Relaxed structures: GaAs0.125P0.875/In0.1875Ga0.8125As on GaAs(001)

Each layer is strained to the substrate's lattice, and an alloy is one quasirandom cell.

A superlattice of the two layers (As28Ga44In4P20), relaxed in r2SCAN:
96
Lattice="7.9917 0 0 0 7.9917 0 0 0 33.3076" pbc="T T T"
Ga 4.047 0 0.584
Ga 7.988 4.008 0.621
Ga 7.944 7.981 0.57
Ga 3.999 3.996 0.668
As 1.991 7.985 1.933
P 6.004 7.983 1.943
P 1.982 4.005 1.956
P 6.01 4.005 1.96
Ga 1.948 2.04 3.285
Ga 6.044 1.998 3.252
Ga 1.991 5.956 3.318
Ga 6 5.993 3.291
As 4.002 2.003 4.615
P 7.985 2.003 4.628
P 4 5.987 4.617
P 7.987 5.989 4.626
Ga 7.986 3.999 5.95
Ga 0.001 7.988 5.941
Ga 4.002 4.039 5.977
Ga 3.995 7.947 5.965
P 1.993 4.003 7.275
P 5.999 4.003 7.271
P 1.992 7.983 7.268
P 5.999 7.984 7.265
Ga 1.998 1.993 8.582
Ga 5.994 2.001 8.569
Ga 1.991 5.997 8.595
Ga 6.001 5.991 8.582
P 4.003 1.995 9.89
P 7.984 2 9.895
P 4.004 5.997 9.893
P 7.984 5.992 9.899
Ga 4.04 0.001 11.211
Ga 3.999 3.995 11.202
Ga 7.989 4.002 11.215
Ga 7.948 7.986 11.199
P 2.007 4.004 12.519
P 5.985 4.002 12.519
As 1.989 7.987 12.567
P 6.004 7.986 12.564
Ga 6.024 2.023 13.842
Ga 1.963 2.066 13.88
Ga 2.006 5.929 13.913
Ga 5.987 5.969 13.875
As 4.003 2.007 15.241
P 7.981 2.101 15.187
P 7.983 5.892 15.185
P 4.005 5.98 15.233
Ga 4.007 4.043 16.606
Ga 7.979 4 16.603
Ga 3.996 7.94 16.589
In 0.001 7.99 16.601
As 2.014 4.006 18.02
As 5.977 4.005 18.042
As 2.107 7.982 18.102
As 5.885 7.982 18.103
Ga 2.057 2.016 19.462
Ga 5.935 2.01 19.471
Ga 2.045 5.977 19.483
Ga 5.946 5.981 19.489
As 0.002 1.997 20.766
As 0.001 5.994 20.793
As 3.994 2.009 20.979
As 3.994 5.982 20.983
In 0.001 0.007 22.408
Ga 3.995 0 22.416
In 0 3.988 22.409
Ga 3.995 3.995 22.409
As 2.091 0.001 23.941
As 5.901 0.002 23.942
As 2.105 3.994 23.921
As 5.887 3.994 23.921
Ga 2.055 2.009 25.338
Ga 5.936 2.01 25.34
Ga 2.054 5.982 25.335
Ga 5.937 5.981 25.338
As 0.002 2.081 26.663
As 0.002 5.91 26.663
As 3.994 1.993 26.83
As 3.994 5.999 26.83
In 0 0 28.199
Ga 0.006 3.995 28.171
Ga 3.991 3.995 28.233
Ga 3.996 0.001 28.256
As 1.986 3.994 29.641
As 6.007 3.994 29.615
As 2.076 0.002 29.741
As 5.915 0.002 29.739
Ga 2.008 2.02 31.108
Ga 5.984 2.036 31.088
Ga 2.013 5.971 31.101
Ga 5.98 5.957 31.079
As 4.006 2.033 32.524
As 7.982 2.013 32.5
As 4.007 5.959 32.522
As 7.982 5.979 32.479
